Relaxed structures: R-3 CrGeTe3(0001) on P63/mmc InGaO3(0001)

1 cell of CrGeTe3(0001) on 4 of InGaO3(0001), with [2-1-10] along [11-20]; the film is strained by −3.4% and −3.4% in the plane and +3.7% along its normal. The learned potential PET-MAD placed the film on the substrate, for up to three pairs of terminations. DFT then relaxed up to 6 Å on each side of the interface, with the rest of the substrate held and the rest of the film rigid, and the same atoms of each slab alone.

The interface (8 Cr, 12 Ga, 8 Ge, 12 In, 36 O and 24 Te atoms), relaxed in r2SCAN+rVV10:
100
Lattice="-6.643 0 0 3.3215 -5.753 0 0 0 60.48" pbc="T T F"
O -2.057 -3.109 6.698
O -3.718 -0.233 6.698
Ga -1.288 -4.582 7.399
Ga -2.949 -1.706 7.399
O -1.617 -4.769 9.18
O -3.278 -1.892 9.18
O 1.619 -4.818 9.263
O -0.042 -1.941 9.263
In 1.618 -2.9 10.218
In -0.043 -0.024 10.218
In 0.03 -5.734 10.375
In -1.631 -2.858 10.375
O -3.312 -3.828 11.305
O -4.972 -0.952 11.305
O -0.011 -3.84 11.382
O -1.672 -0.963 11.382
Ga -3.322 -3.835 13.299
Ga 0 -3.835 13.299
O -1.661 -2.877 13.299
O 1.661 -2.877 13.299
Ga -4.982 -0.959 13.299
Ga -1.661 -0.959 13.299
O -3.322 0 13.299
O 0 0 13.299
O -3.322 -3.835 15.254
O 0 -3.835 15.254
O -4.982 -0.959 15.254
O -1.661 -0.959 15.254
In -1.661 -2.877 16.306
In 1.661 -2.877 16.306
In -3.322 0 16.306
In 0 0 16.306
O -1.661 -4.794 17.357
O 1.661 -4.794 17.357
O -3.322 -1.918 17.357
O 0 -1.918 17.357
Ga -1.661 -4.794 19.313
Ga 1.661 -4.794 19.313
O -1.661 -2.877 19.313
O 1.661 -2.877 19.313
Ga -3.322 -1.918 19.313
Ga 0 -1.918 19.313
O -3.322 0 19.313
O 0 0 19.313
O 1.661 -4.795 21.229
O 0 -1.917 21.228
O -1.665 -4.797 21.313
O -3.326 -1.919 21.309
In 1.632 -2.893 22.215
In -0.028 -0.017 22.222
In 0.036 -5.733 22.42
In -1.626 -2.855 22.414
O -3.384 -3.865 23.437
O 0.052 -3.803 23.363
O -5.044 -1 23.436
O -1.607 -0.931 23.365
Ga -3.901 -4.164 25.162
Ga -5.589 -1.313 25.151
O -3.176 -5.67 25.838
O -4.849 -2.797 25.864
Te -0.317 -1.801 28.631
Te -3.622 -0.339 28.607
Te -3.219 -3.928 28.662
Ge 0.932 -3.941 29.232
Cr -2.389 -2.015 30.427
Cr -5.706 -0.112 30.403
Ge 0.932 -3.945 31.61
Te -1.554 -3.952 32.199
Te -4.478 -1.786 32.202
Te -1.133 -0.336 32.204
Te -3.632 -3.748 35.778
Te -0.277 -2.24 35.778
Te -3.261 -0.088 35.778
Ge -5.712 -0.107 36.332
Cr -2.39 -2.025 37.545
Cr 0.932 -3.943 37.591
Ge -5.712 -0.107 38.803
Te -1.182 -3.729 39.358
Te -4.469 -2.22 39.358
Te -1.519 -0.127 39.358
Te -0.311 -5.666 42.966
Te -3.598 -4.157 42.966
Te 0.06 -2.006 42.966
Ge -2.39 -2.025 43.52
Cr 0.932 -3.943 44.733
Cr -5.712 -0.107 44.779
Ge -2.39 -2.025 45.992
Te 2.14 -5.646 46.546
Te -1.148 -4.138 46.546
Te -4.84 -2.045 46.546
Te -3.261 -3.923 50.154
Te -0.311 -1.831 50.154
Te -3.598 -0.322 50.154
Ge 0.932 -3.943 50.709
Cr -5.712 -0.107 51.922
Cr -2.39 -2.025 51.967
Ge 0.932 -3.943 53.18
Te -1.519 -3.962 53.735
Te -4.503 -1.811 53.735
Te -1.148 -0.302 53.735

The strained slab of R-3 CrGeTe3(0001) alone (8 Cr, 8 Ge and 24 Te atoms), relaxed in r2SCAN+rVV10:
40
Lattice="-6.643 0 0 3.3215 -5.753 0 0 0 38.4" pbc="T T F"
Te -3.23 -3.938 6.636
Te -0.313 -1.796 6.636
Te -3.627 -0.341 6.636
Ge 0.931 -3.943 7.247
Cr -2.39 -2.025 8.425
Cr -5.712 -0.107 8.413
Ge 0.931 -3.943 9.624
Te -1.555 -3.951 10.207
Te -4.476 -1.786 10.208
Te -1.14 -0.339 10.208
Te -3.633 -3.748 13.816
Te -0.277 -2.239 13.816
Te -3.262 -0.087 13.816
Ge -5.712 -0.107 14.37
Cr 0.931 -3.942 15.629
Cr -2.391 -2.025 15.583
Ge -5.712 -0.107 16.841
Te -1.182 -3.728 17.396
Te -4.47 -2.219 17.396
Te -1.52 -0.127 17.396
Te -0.311 -5.665 21.004
Te -3.599 -4.157 21.004
Te 0.06 -2.005 21.004
Ge -2.391 -2.025 21.559
Cr 0.931 -3.942 22.771
Cr -5.712 -0.107 22.817
Ge -2.391 -2.025 24.03
Te 2.139 -5.646 24.584
Te -1.148 -4.137 24.584
Te -4.841 -2.044 24.584
Te -3.262 -3.923 28.192
Te -0.311 -1.83 28.192
Te -3.599 -0.321 28.192
Ge 0.931 -3.942 28.747
Cr -2.391 -2.025 30.005
Cr -5.712 -0.107 29.96
Ge 0.931 -3.942 31.218
Te -1.519 -3.962 31.773
Te -4.504 -1.81 31.773
Te -1.148 -0.302 31.773
